Relaxed structures: amorphous Ge15S77Te8

A learned potential made each cell by melting and quenching, and DFT then relaxed it at 0 K.

A cell of the glass, with its volume free (Ge15S77Te8), relaxed in r2SCAN+rVV10:
100
Lattice="14.2946 0 0 0 14.2946 0 0 0 14.2946" pbc="T T T"
S 0.161 2.147 0.101
S 2.028 9.317 0.147
S 7.632 9.625 0.243
S 8.19 2.83 0.349
Te 4.578 11.373 0.262
S 6.321 13.056 0.349
S 11.336 4.741 0.421
Ge 9.146 8.039 0.692
S 3.783 1.743 0.943
S 7.885 6.218 1.001
Ge 9.288 4.522 1.311
S 2.219 7.665 1.302
Ge 1.774 2.387 1.671
S 13.857 13.233 1.669
S 3.267 12.629 1.826
Te 12.566 6.238 1.882
S 1.901 4.484 2.385
S 9.063 0.758 2.533
Ge 7.853 9.933 2.46
S 0.124 11.48 2.574
Ge 6.463 13.169 2.571
S 9.782 8.806 2.699
S 13.78 0.379 3.123
S 1.253 7.851 3.125
S 7.1 0.938 3.151
S 12.65 10.699 3.253
S 1.413 0.992 3.436
Te 13.989 4.469 3.395
S 6.173 8.813 3.429
S 9.352 4.3 3.55
S 8.096 11.888 3.458
S 4.48 12.553 3.488
S 11.173 3.231 3.709
S 4.016 6.558 4.279
Te 10.37 14.102 4.285
S 2.776 8.163 4.488
S 4.583 3.342 5.144
S 11.011 1.999 5.276
S 6.833 9.041 5.378
Ge 12.546 11.119 5.444
S 12.045 6.867 5.806
S 10.454 10.414 5.865
Ge 3.745 5.199 6.089
S 1.018 3.225 6.209
S 13.055 13.159 6.212
Te 10.226 5.44 6.434
S 5.206 9.559 6.504
S 6.665 0.69 6.624
Te 7.128 6.297 6.61
S 3.094 0.321 6.666
Ge 4.757 1.858 6.82
S 13.637 9.669 6.758
S 5.185 11.585 6.798
Ge 11.592 8.761 6.871
S 7.689 3.911 7.042
S 1.675 5.062 6.958
S 0.423 1.988 7.653
S 4.926 6.206 7.685
S 2.489 9.648 8.234
S 12.679 12.485 8.235
S 2.052 0.794 8.322
S 1.942 11.639 8.282
Ge 6.954 0.184 8.801
S 4.595 2.793 8.836
S 10.519 8.535 8.805
S 8.117 12.56 8.838
Ge 5.998 11.79 8.914
Ge 6.732 3.489 9.001
Te 11.639 3.002 9.113
Te 10.598 6.094 9.225
S 10.815 0.677 9.306
S 12.839 5.739 9.355
S 12.696 14.074 9.419
S 5.08 13.662 9.738
S 7.98 1.837 9.889
S 5.822 9.943 10.148
S 1.014 11.688 10.089
Ge 3.589 9.632 10.199
S 6.742 5.318 10.323
S 1.337 7.314 10.698
S 3.38 7.521 10.952
S 2.663 11.378 11.321
S 12.541 2.921 11.39
S 8.17 4.789 11.692
S 2.163 1.579 11.853
S 5.766 2.071 12.317
S 10.929 2.455 12.572
S 0.473 7.177 12.552
S 10.943 9.636 12.555
S 10.007 13.569 12.766
S 3.508 4.704 12.981
Ge 3.751 2.494 13.157
Ge 6.802 3.833 13.205
S 1.032 0.653 13.294
S 0.246 9.025 13.368
S 10.825 7.81 13.489
S 11.332 0.757 13.554
S 11.753 11.025 13.834
S 5.216 5.254 14
S 10.159 12.268 14.291

A cell of the glass, with its volume free (Ge15S77Te8), relaxed in r2SCAN+rVV10:
100
Lattice="14.1153 0 0 0 14.1153 0 0 0 14.1153" pbc="T T T"
S 8.842 9.333 0.1
S 3.007 9.475 0.06
S 3.671 13.104 0.083
S 13.47 3.86 0.198
Te 10.994 12.86 0.492
S 8.021 3.2 0.592
S 11.48 3.76 0.68
Ge 2.209 11.492 0.676
S 13.042 9.055 0.85
S 0.067 7.351 0.925
S 12.826 0.291 1.242
S 4.456 2.504 1.266
S 7.052 14.007 1.343
S 0.572 2.993 1.616
Te 2.257 8.001 1.749
Ge 6.564 2.026 1.78
Ge 5.087 13.113 1.823
S 11.168 5.36 1.926
S 8.305 6.824 2.15
S 5.401 5.475 2.352
S 5.271 10.982 2.52
S 6.375 7.252 2.675
S 1.39 4.456 2.788
S 1.515 11.533 2.803
S 9.173 10.251 3.363
Ge 12.465 14.095 3.384
S 10.536 4.481 3.716
S 10.65 8.841 3.669
Ge 3.548 11.728 3.736
S 12.262 11.893 3.672
S 4.095 13.904 3.67
S 6.883 2.335 3.959
Ge 8.988 6.08 4.154
Ge 5.956 4.344 4.257
S 9.175 13.727 4.307
S 10.708 0.986 4.388
S 0.136 0.728 4.497
S 0.438 4.384 4.623
Ge 10.254 11.786 4.598
Te 13.03 6.2 5.014
Te 3.518 6.522 5.156
S 10.023 7.762 5.285
S 4.053 4.138 5.392
S 7.362 5.517 5.547
S 3.518 10.711 5.738
S 5.363 9.823 5.803
S 0.252 8.004 5.985
S 6.826 11.252 6.09
Ge 14.075 13.905 6.517
S 10.382 10.935 6.665
S 0.102 11.678 6.73
S 7.311 2.558 7.348
S 3.126 7.323 7.335
S 4.74 13.923 7.283
S 1.652 0.931 7.454
Ge 12.154 11.898 7.605
S 12.159 0.012 7.651
Te 9.601 1.958 7.692
S 13.361 3.311 7.729
S 1.055 7.246 7.701
S 7.422 8.025 7.877
Ge 5.989 12.196 7.96
S 11.212 6.228 8.173
Ge 6.203 0.975 8.485
S 4.02 3.336 8.623
S 4.847 10.564 8.999
Ge 11.921 4.327 9.099
S 6.395 6.772 9.096
S 8.823 8.753 9.213
S 7.42 13.366 9.238
S 1.861 0.196 9.337
S 7.85 5.328 9.47
Ge 0.513 3.213 9.605
S 2.534 4.297 9.554
Ge 9.636 6.707 9.689
S 11.864 11.03 9.686
S 10.241 3.006 9.792
S 5.119 2.2 10.072
S 0.464 1.18 10.534
S 4.398 11.461 10.793
S 13.304 4.515 10.859
S 3.493 7.511 10.909
S 12.356 12.59 10.854
S 10.479 13.589 11.084
S 1.665 7.158 11.648
S 10.726 6.735 11.654
S 5.596 10.629 12.215
S 0.356 10.406 12.282
Te 6.932 3.343 12.507
Te 9.177 11.079 12.546
S 4.652 7.201 12.621
S 4.07 5.212 12.678
S 10.716 0.453 12.806
S 2.072 5.431 12.921
S 6.957 12.027 12.854
S 9.268 6.278 13.027
S 12.764 9.483 12.987
Te 4.636 1.85 13.068
S 7.96 7.835 13.105
S 0.569 12.124 13.347

A cell of the glass, with its volume free (Ge15S77Te8), relaxed in r2SCAN+rVV10:
100
Lattice="14.0201 0 0 0 14.0201 0 0 0 14.0201" pbc="T T T"
Te 10.568 13.862 0.001
Ge 2.18 12.254 0.14
Te 10.886 5.123 0.507
S 0.77 10.633 0.744
S 4.289 11.662 0.674
S 1.749 0.309 0.813
S 3.793 8 0.813
S 12.469 12.597 0.89
S 12.67 2.152 1.295
S 4.787 3.27 1.28
S 11.08 7.379 1.428
Ge 13.725 0.217 1.74
Ge 2.038 9.115 1.759
S 7.223 12.658 1.846
S 6.684 2.769 1.88
S 13.933 3.701 1.962
S 7.715 6.812 2.117
S 4.015 6.718 2.393
S 7.452 10.699 2.407
Te 9.182 13.979 2.363
S 0.577 7.695 2.658
S 3.729 3.233 3.029
S 4.242 1.218 3.341
S 3.217 10.097 3.397
S 8.91 6.055 3.524
S 6.204 1.496 3.581
S 13.121 4.574 3.58
S 0.339 13.929 3.855
Ge 4.084 8.193 4.136
Ge 6.535 10.706 4.479
S 11.372 11.902 4.569
S 11.061 1.513 4.795
Ge 0.825 8.141 4.845
Te 7.586 4.495 4.868
S 4.757 12.073 4.868
S 6.107 8.553 5.002
Ge 12.466 13.811 5.02
S 11.65 8.438 5.073
S 0.668 10.351 5.27
Te 0.646 3.765 5.607
S 2.729 7.311 5.684
Ge 12.523 10.402 5.739
S 13.089 7.215 5.897
S 8.082 11.473 5.928
S 5.653 13.424 6.158
S 4.914 3.014 6.545
Ge 11.782 2.005 6.881
S 7.772 5.828 6.868
S 12.72 3.997 7.011
S 13.08 0.193 7.128
S 3.26 1.827 7.103
S 6.577 2.157 7.339
S 6.717 12.155 7.332
S 9.62 5.483 7.676
S 1.879 3.044 7.887
S 12.063 10.751 7.899
S 4.66 8.596 8.413
S 1.395 12.374 8.407
S 10.23 1.721 8.479
S 0.993 8.783 8.781
Ge 9.217 3.648 8.935
S 3.251 11.569 8.887
Ge 13.978 10.743 9.001
S 7.053 3.121 9.123
S 5.033 6.823 9.413
S 8.685 10.843 9.396
Ge 2.962 9.445 9.573
S 3.186 5.942 9.681
S 12.842 5.626 9.787
S 0.574 1.35 10.19
S 9.802 9.308 10.191
S 8.133 0.002 10.71
S 12.306 12.987 10.822
S 4.833 1.234 10.977
S 12.765 3.916 10.973
S 8.522 7.969 10.974
S 9.536 4.336 11.085
S 12.086 7.045 11.051
S 13.174 11.116 11.085
S 4.042 3.027 11.234
S 0.624 3.105 11.203
S 5.867 11.066 11.282
Ge 7.974 11.879 11.274
S 5.647 4.453 11.503
S 13.503 0.302 11.726
Ge 3.121 6.713 11.791
S 3.084 8.958 11.798
S 13.631 8.094 11.897
S 2.471 12.347 11.928
S 10.078 2.648 12.145
Ge 4.591 12.321 12.587
Te 8.02 1.438 12.68
S 5.203 0.444 12.902
S 4.893 5.725 12.88
S 1.486 5.647 12.956
S 9.107 11.087 13.023
Te 8.271 8.72 13.356
S 0.222 7.127 13.58
Te 8.246 5.589 13.983
S 10.718 8.658 13.97

A cell of the glass, with its volume free (Ge15S77Te8), relaxed in r2SCAN+rVV10:
100
Lattice="14.1385 0 0 0 14.1385 0 0 0 14.1385" pbc="T T T"
S 7.352 2.934 0.066
S 11.43 10.751 0.196
Te 9.409 3.912 0.848
Ge 1.374 8.303 0.797
S 5.491 5.515 1.069
S 5.87 3.523 1.368
S 7.792 13.745 1.417
S 9.99 7.684 1.503
S 13.474 7.735 1.543
S 0.989 3.71 1.629
Te 2.721 12.973 1.806
S 4.882 11.962 1.912
S 10.868 0.77 1.951
Ge 13.044 1.271 1.995
Ge 10.392 9.835 1.975
S 2.752 9.122 2.342
S 13.209 3.466 2.37
S 6.637 6.507 2.465
S 8.389 10.637 2.523
S 9.989 2.472 2.686
S 8.875 12.643 2.711
Te 1.407 10.925 3.146
S 2.202 4.02 3.246
S 14.012 13.951 3.4
S 2.002 6.032 3.63
S 12.012 10.149 3.556
S 5.554 12.189 3.835
S 5.478 6.649 4.118
S 8.993 5.119 4.426
S 11.005 5.396 4.445
S 0.196 6.214 4.669
S 5.427 10.319 4.68
Te 5.383 4.266 4.78
S 11.372 11.384 5.019
S 11.128 7.309 5.231
S 2.734 0.35 5.447
Ge 0.505 0.664 5.407
S 14.054 2.786 5.823
S 12.022 2.461 5.902
S 8.486 12.409 5.964
S 3.927 10.212 6.112
S 7.925 8.649 6.315
S 0.33 8.893 6.355
S 8.572 5.141 6.452
S 0.58 6.77 6.554
Ge 9.505 7.151 6.824
S 11.167 10.319 6.795
S 6.723 13.002 6.828
Te 3.966 4.461 7.018
S 13.641 13.547 6.958
Ge 8.931 10.501 7.053
S 3.184 13.67 7.28
Ge 12.156 0.972 7.559
S 4.879 9.827 7.892
S 10.121 0.291 8.147
S 1.081 9.554 8.081
S 4.203 0.895 8.41
S 5.759 4.377 8.686
S 10.111 7.222 8.979
Ge 6.829 12.32 8.972
Te 11.281 5.126 9.084
S 3.203 6.95 9.249
S 8.507 10.877 9.215
S 4.789 11.384 9.234
S 9.345 3.66 9.315
S 12.785 1.911 9.496
S 1.939 3.538 9.585
Te 13.501 9.067 9.802
S 11.936 12.153 9.779
Ge 5.208 6.166 9.871
S 6.648 7.886 9.978
Ge 2.85 1.543 10.124
Ge 10.833 1.01 10.159
S 6.936 13.918 10.559
S 3.107 8.347 10.758
S 13.508 11.203 10.791
S 1.431 14.057 10.753
S 9.525 2.604 11.063
S 11.104 13.243 11.337
S 1.684 4.452 11.409
S 13.788 4.744 11.498
S 2.909 13.061 11.822
S 4.262 1.817 11.865
S 4.897 5.386 11.941
Ge 7.073 8.023 12.168
S 7.139 12.674 12.194
S 11.786 7.714 12.444
Ge 3.826 7.23 12.591
S 8.379 6.259 12.747
S 8.582 9.611 12.654
S 3.447 0.367 13.137
S 12.481 1.987 13.065
S 13.012 3.986 13.221
Ge 9.765 7.877 13.404
S 0.696 9.771 13.376
S 5.354 8.593 13.497
Te 9.046 13.497 13.455
S 2.307 6.472 14.039
Ge 12.817 9.02 13.96
S 13.882 0.862 14.066

A cell of the glass, with its volume free (Ge15S77Te8), relaxed in r2SCAN+rVV10:
100
Lattice="14.1989 0 0 0 14.1989 0 0 0 14.1989" pbc="T T T"
S 2.455 10.983 0
Ge 5.602 13.15 0.157
S 1.738 0.448 0.298
S 5.886 11.023 0.749
Ge 12.093 1.872 0.917
S 11.997 8.878 0.913
S 0.664 11.154 0.971
S 14.043 2.648 1.724
Ge 4.961 1.815 1.83
Ge 3.846 4.993 1.839
S 10.254 13.35 1.756
S 6.098 5.24 1.869
Ge 8.142 8.301 1.907
S 8.867 10.428 1.971
S 4.542 13.821 2.004
S 10.641 1.001 2.455
Te 0.747 6.847 2.527
Ge 10.993 10.133 2.502
S 11.849 12.214 2.553
S 0.954 12.39 2.594
S 3.322 2.992 2.743
S 9.567 6.785 2.732
S 6.943 2.254 2.818
S 3.083 6.632 3.112
S 6.555 4.15 3.533
S 6.509 8.225 3.471
Te 13.778 2.767 4.118
S 0.641 11.304 4.294
S 11.421 9.249 4.524
Ge 9.682 7.871 4.683
S 0.176 0.522 4.798
S 14.115 6.172 4.764
S 2.21 0.448 4.922
S 7.706 8.94 4.979
S 2.985 9.095 4.996
S 2.471 11.053 5.218
S 7.083 13.978 5.275
S 10.71 3.079 5.814
S 0.048 7.871 5.9
S 6.978 12.012 5.859
S 10.944 12.085 6.029
S 11.032 14.131 5.994
S 3.439 4.654 6.186
S 4.931 6.285 6.169
Ge 8.883 0.475 6.428
S 10.225 6.573 6.425
S 8.822 2.706 6.542
S 1.998 8.045 6.491
S 2.616 1.053 6.895
S 8.337 5.848 6.878
Te 12.426 2.759 7.516
S 3.844 13.923 7.762
S 4.952 7.111 7.893
S 2.602 4.786 7.975
S 11.99 9.382 8.019
S 5.86 2.937 8.101
S 13.818 10.328 8.055
S 3.575 10.725 8.12
Ge 10.739 11.242 8.14
Ge 7.475 12.041 8.061
S 12.871 4.962 8.315
S 8.745 10.243 8.424
S 8.509 13.95 8.497
S 2.629 12.422 8.663
S 7.995 6.337 8.823
Ge 4.025 3.511 9.246
S 4.949 10.4 9.663
S 5.969 12.15 9.727
S 11.529 12.514 9.815
S 8.658 4.741 9.946
Te 1.38 7.855 9.942
S 0.377 10.09 9.92
Ge 6.793 3.49 10.074
S 2.978 1.755 10.211
S 11.896 4.915 10.203
S 11.844 6.772 10.821
S 5.065 4.601 10.932
S 7.249 1.539 11.091
Te 9.751 12.401 11.443
S 0.863 13.197 11.6
S 0.202 2.646 11.839
S 2.226 2.888 11.786
Te 0.092 6.905 12.151
S 10.02 10.165 12.169
S 4.521 13.294 12.407
S 10.01 3.397 12.816
Ge 0.158 0.668 12.926
S 5.776 10.071 13.07
Ge 2.443 12.993 13.17
Ge 7.024 1.935 13.267
Te 12.154 10.461 13.342
S 12.276 0.253 13.581
S 5.82 8.149 13.664
S 8.212 3.75 13.796
S 4.939 2.42 13.866
S 3.263 5.305 13.907
Te 2.324 7.526 13.894
S 7.797 7.612 13.999
S 7.61 14.128 14.123
S 11.436 3.832 14.193

A cell of the glass, with its volume free (Ge15S77Te8), relaxed in r2SCAN+rVV10:
100
Lattice="14.1889 0 0 0 14.1889 0 0 0 14.1889" pbc="T T T"
S 12.233 0.432 0.037
S 0.221 8.893 0.102
S 6.747 1.285 0.219
Te 11.134 6.474 0.2
S 8.786 1.176 0.285
S 11.007 10.823 0.389
Te 9.615 3.451 0.568
S 3.184 2.631 0.692
S 13.245 5.404 0.713
S 9.288 11.591 1.213
S 13.397 1.449 1.404
Te 2.482 4.902 1.467
S 7.983 10.081 1.616
S 5.137 12.633 1.612
S 3.772 8.786 1.788
S 0.945 12.527 2.043
S 0.354 8.761 2.139
Ge 6.182 0.34 2.195
S 11.053 7.885 2.164
S 3.068 1.546 2.386
S 6.107 5.562 2.483
S 2.12 7.8 2.56
Ge 13.632 13.969 2.895
S 8.223 0.012 3.041
S 11.613 13.02 3.032
S 7.446 4.225 3.333
S 4.851 1.667 3.448
S 4.89 9.453 3.36
Ge 4.741 11.695 3.585
S 1.434 11.446 3.716
S 4.593 5.512 3.846
S 13.697 4.096 4.094
Te 10.858 6.634 4.209
S 2.926 12.476 4.669
S 0.232 0.581 4.809
S 10.827 2.064 4.835
S 8.65 7.427 4.807
Ge 7.986 12.947 4.844
S 9.368 11.202 4.991
Ge 11.424 12.054 5.025
Ge 13.014 2.278 5.211
Ge 7.61 5.501 5.169
S 12.638 10.162 5.236
S 6.097 11.911 5.343
S 5.523 6.217 5.601
S 2.769 8.604 5.945
Ge 0.15 4.729 6.146
S 2.325 4.996 6.511
S 8.135 0.175 6.571
Ge 10.273 0.78 6.592
S 13.674 6.796 6.627
S 11.786 13.342 6.799
S 8.507 4.377 6.921
S 13.809 10.485 6.9
Ge 1.68 7.08 7.128
S 13.516 2.973 7.283
S 10.238 5.4 7.269
Te 3.573 10.127 7.724
S 4.654 13.954 7.652
S 2.617 0.452 8.007
Te 9.634 7.619 8.207
S 5.53 8.726 8.224
S 13.002 9.581 8.523
S 10.518 1.737 8.636
S 4.999 12.416 8.76
S 5.187 4.466 9.129
S 2.119 7.436 9.267
S 11.667 10.96 9.349
S 8.674 1.37 9.431
S 1.91 13.529 9.498
S 12.849 12.574 9.634
S 8.476 13.516 9.734
S 6.988 5.221 9.807
Te 0.846 5.627 10.238
S 5.974 8.974 10.19
S 10.199 7.428 10.416
S 5.759 1.196 10.755
S 2.507 2.678 10.797
S 13.325 1.594 10.868
Ge 4.678 3.158 10.882
Ge 2.604 0.514 11.359
S 4.836 7.77 11.443
S 13.837 12.256 11.421
S 13.593 7.044 11.533
S 11.504 4.265 11.644
S 8.573 13.229 11.749
Ge 6.188 5.986 11.757
S 4.675 0.125 12.124
S 13.297 3.259 12.081
S 10.556 12.901 12.155
S 9.926 3.239 12.307
Ge 13.642 0.047 12.483
S 10.758 10.892 12.538
Te 8.412 8.6 12.645
S 5.177 4.267 12.747
S 1.528 0.132 13.28
S 7.772 6.374 13.261
S 2.337 5.876 13.458
Ge 0.271 6.738 13.585
S 6.863 9.833 14.108
